Relaxed surfaces of Ga4SnO8 (C2/m)

Miller indices refer to the conventional cell with roughly a = 12.0 Å, b = 3.1 Å, c = 9.7 Å, beta = 123.9°. A slab's termination, or an adsorbate's site, needn't be the most stable one. Unless it was free, the lattice is the bulk crystal's, which may come from another functional.

A (20-1) slab (8 Ga, 16 O and 2 Sn atoms), relaxed in r2SCAN:
26
Lattice="3.0929 0 0 1.5464 8.0428 0 0 0 26.654" pbc="T T F"
O 3.093 3.604 7.109
Ga 1.546 3.368 7.92
O 1.546 1.736 8.937
O 1.546 4.744 9.338
O 1.546 7.228 9.361
Ga 3.093 6.054 9.513
Sn 3.093 1.124 10.113
O 3.093 2.973 11.022
Ga 1.546 4.074 11.241
O 1.546 0.502 11.366
O 3.093 5.574 11.389
Ga 3.093 7.088 12.496
O 1.546 3.942 13.183
O 1.546 7.058 13.471
Ga 3.093 3.912 14.158
O 3.093 2.456 15.288
O 3.093 5.426 15.265
Ga 1.546 6.927 15.413
O 3.093 8.028 15.632
Sn 1.546 1.834 16.541
Ga 3.093 4.947 17.141
O 1.546 3.773 17.293
O 1.546 6.256 17.316
O 3.093 1.221 17.717
Ga 1.546 7.632 18.734
O 3.093 7.396 19.545
